Relaxed structures: CuAu(101) on Al2O3(100) (β-gallia structure)

The metal film is strained to fit the substrate, and the learned potential PET-MAD placed it. DFT then relaxed the substrate's upper half and the film's two nearest planes, with the rest of the film rigid.

The strained film alone (16 Au and 16 Cu atoms), relaxed in r2SCAN+rVV10:
32
Lattice="0 5.6114 0 -8.7145 0 0 0 0 30.2488" pbc="T T F"
Au -8.053 0.098 17.757
Au -3.697 0.098 17.766
Cu -5.883 1.503 17.818
Cu -1.524 1.498 17.83
Au -8.055 2.904 17.756
Au -3.694 2.904 17.764
Cu -5.883 4.304 17.818
Cu -1.524 4.309 17.831
Au -5.738 0.098 20.104
Au -1.383 0.098 20.106
Cu -7.922 1.5 20.058
Cu -3.563 1.502 20.063
Au -5.739 2.904 20.105
Au -1.381 2.904 20.108
Cu -7.922 4.308 20.058
Cu -3.563 4.306 20.064
Au -7.651 0.098 22.345
Au -3.293 0.098 22.345
Cu -5.472 1.501 22.345
Cu -1.115 1.501 22.345
Au -7.651 2.903 22.345
Au -3.293 2.903 22.345
Cu -5.472 4.306 22.345
Cu -1.115 4.306 22.345
Au -5.008 0.098 24.561
Au -0.65 0.098 24.561
Cu -7.186 1.501 24.561
Cu -2.829 1.501 24.561
Au -5.008 2.903 24.561
Au -0.65 2.903 24.561
Cu -7.186 4.306 24.561
Cu -2.829 4.306 24.561

The substrate's slab alone (24 Al and 36 O atoms), relaxed in r2SCAN+rVV10:
60
Lattice="0 5.6114 0 -8.7145 0 0 0 0 30.2488" pbc="T T F"
O -5.81 0.238 5.529
O -2.905 0.238 5.529
O 0 0.238 5.529
O -5.81 2.686 5.5
O -2.905 2.686 5.5
O 0 2.686 5.5
Al -7.262 1.467 5.748
Al -4.357 1.467 5.748
Al -1.452 1.467 5.748
Al -5.81 4.261 6.349
Al -2.905 4.261 6.349
Al 0 4.261 6.349
O -7.262 4.24 7.364
O -4.357 4.24 7.364
O -1.453 4.24 7.364
O -7.262 1.496 7.563
O -4.357 1.496 7.563
O -1.453 1.496 7.563
Al -5.81 1.459 8.522
Al -2.905 1.459 8.522
Al 0 1.459 8.522
Al -7.262 4.338 9.262
Al -4.357 4.338 9.262
Al -1.452 4.338 9.262
O -5.81 5.516 9.298
O -2.905 5.516 9.298
O 0 5.516 9.298
O -5.81 2.982 9.437
O -2.905 2.982 9.437
O 0 2.982 9.437
O -7.262 4.164 11.191
O -4.357 4.164 11.191
O -1.453 4.164 11.191
O -7.262 1.654 11.305
O -4.358 1.654 11.305
O -1.453 1.654 11.305
Al -5.81 2.824 11.384
Al -2.905 2.824 11.384
Al -0.001 2.824 11.384
Al -7.262 0.095 12.082
Al -4.357 0.095 12.082
Al -1.452 0.095 12.082
O -5.809 0.058 13.048
O -2.904 0.058 13.048
O 0 0.058 13.048
O -5.81 2.916 13.268
O -2.905 2.916 13.268
O -0.001 2.916 13.268
Al -7.263 2.897 14.28
Al -4.358 2.897 14.28
Al -1.453 2.897 14.28
Al -5.81 0.082 14.865
Al -2.905 0.082 14.865
Al 0 0.082 14.865
O -7.262 1.308 15.093
O -4.357 1.308 15.093
O -1.453 1.308 15.093
O -7.262 4.475 15.118
O -4.357 4.475 15.118
O -1.452 4.475 15.118

The strained film alone (16 Au and 16 Cu atoms), relaxed in r2SCAN+rVV10:
32
Lattice="0 5.6114 0 -8.7145 0 0 0 0 30.2488" pbc="T T F"
Au -7.744 0.366 17.24
Au -3.387 0.366 17.24
Au -7.744 3.172 17.24
Au -3.387 3.172 17.24
Cu -5.578 1.769 17.336
Cu -1.221 1.769 17.336
Cu -5.578 4.575 17.336
Cu -1.221 4.575 17.336
Cu -7.467 1.77 19.537
Cu -3.11 1.77 19.537
Cu -7.467 4.575 19.537
Cu -3.11 4.575 19.537
Au -5.291 0.367 19.61
Au -0.934 0.367 19.61
Au -5.291 3.173 19.61
Au -0.934 3.173 19.61
Au -7.345 0.369 21.834
Au -2.988 0.369 21.834
Cu -5.167 1.772 21.834
Cu -0.809 1.772 21.834
Au -7.345 3.175 21.834
Au -2.988 3.175 21.834
Cu -5.167 4.578 21.834
Cu -0.809 4.578 21.834
Au -4.702 0.369 24.05
Au -0.345 0.369 24.05
Cu -6.881 1.772 24.05
Cu -2.524 1.772 24.05
Au -4.702 3.175 24.05
Au -0.345 3.175 24.05
Cu -6.881 4.578 24.05
Cu -2.524 4.578 24.05
